Relaxed structures: In0.1875Ga0.8125As/Al0.5Ga0.5As on GaAs(001)

Each layer is strained to the substrate's lattice, and an alloy is one quasirandom cell.

A superlattice of the two layers (Al12As48Ga32In4), relaxed in r2SCAN:
96
Lattice="7.9917 0 0 0 7.9917 0 0 0 34.4231" pbc="T T T"
Ga 3.998 0 0.721
Ga 3.997 3.997 0.721
In 7.991 0.002 0.763
Ga 7.99 3.998 0.757
As 2.116 0.001 2.248
As 5.877 0.001 2.25
As 2.024 3.998 2.168
As 5.968 3.997 2.169
Ga 2.056 2.016 3.621
Ga 5.936 2.016 3.622
Ga 2.056 5.979 3.622
Ga 5.936 5.978 3.622
As 0.001 1.999 4.923
As 0 5.993 4.923
As 3.996 2.011 5.135
As 3.996 5.982 5.134
In 0 0.001 6.556
Ga 3.996 0 6.57
In 0 3.996 6.559
Ga 3.996 3.996 6.566
As 2.089 0 8.097
As 5.902 0 8.097
As 2.103 3.996 8.077
As 5.889 3.996 8.077
Ga 2.054 2.011 9.498
Ga 5.938 2.011 9.498
Ga 2.054 5.981 9.498
Ga 5.938 5.981 9.498
As 0 2.083 10.826
As 0 5.908 10.826
As 3.996 1.995 10.992
As 3.996 5.996 10.992
Ga 0 3.995 12.341
In 0 0 12.36
Ga 3.996 0 12.416
Ga 3.996 3.995 12.403
As 1.985 3.995 13.802
As 6.007 3.995 13.802
As 2.076 0 13.901
As 5.916 -0.001 13.901
Ga 2.007 2.022 15.265
Ga 5.985 2.022 15.263
Ga 2.007 5.969 15.263
Ga 5.984 5.969 15.263
As 3.997 2.023 16.693
As 7.99 1.999 16.672
As 0 5.991 16.67
As 3.996 5.967 16.691
Ga -0.001 3.997 18.091
Ga 3.996 3.997 18.128
Al 0.001 7.989 18.088
Ga 3.997 7.99 18.082
As 1.998 0 19.509
As 5.995 0.002 19.509
As 1.989 3.994 19.527
As 6.002 3.992 19.527
Al 1.997 1.994 20.935
Al 5.994 1.993 20.94
Al 1.996 5.996 20.931
Ga 5.993 5.995 20.934
As 0.001 1.994 22.356
As 3.995 1.994 22.353
As 0.002 5.997 22.355
As 3.993 5.997 22.352
Al 0 3.998 23.769
Ga 3.998 3.998 23.774
Al 3.997 7.991 23.778
Al 7.991 7.99 23.775
As 1.996 0.001 25.188
As 5.995 0 25.189
As 1.996 3.994 25.192
As 5.996 3.996 25.192
Al 1.996 1.995 26.609
Ga 5.993 1.996 26.614
Ga 1.997 5.994 26.61
Ga 5.994 5.995 26.611
As 0.002 1.993 28.031
As 3.993 1.988 28.023
As 0 5.999 28.032
As 3.996 6.003 28.023
Ga 3.998 3.997 29.417
Ga 7.99 3.997 29.442
Ga 3.998 -0.001 29.46
Al 7.99 0 29.457
As 2.016 3.995 30.844
As 5.977 3.993 30.845
As 1.993 0.001 30.883
As 5.998 0.001 30.884
Al 2.012 2.016 32.28
Al 5.979 2.015 32.286
Al 2.012 5.976 32.274
Ga 5.979 5.975 32.282
As 3.995 2 33.72
As 0 2.094 33.658
As 0.003 5.903 33.66
As 3.992 5.992 33.72
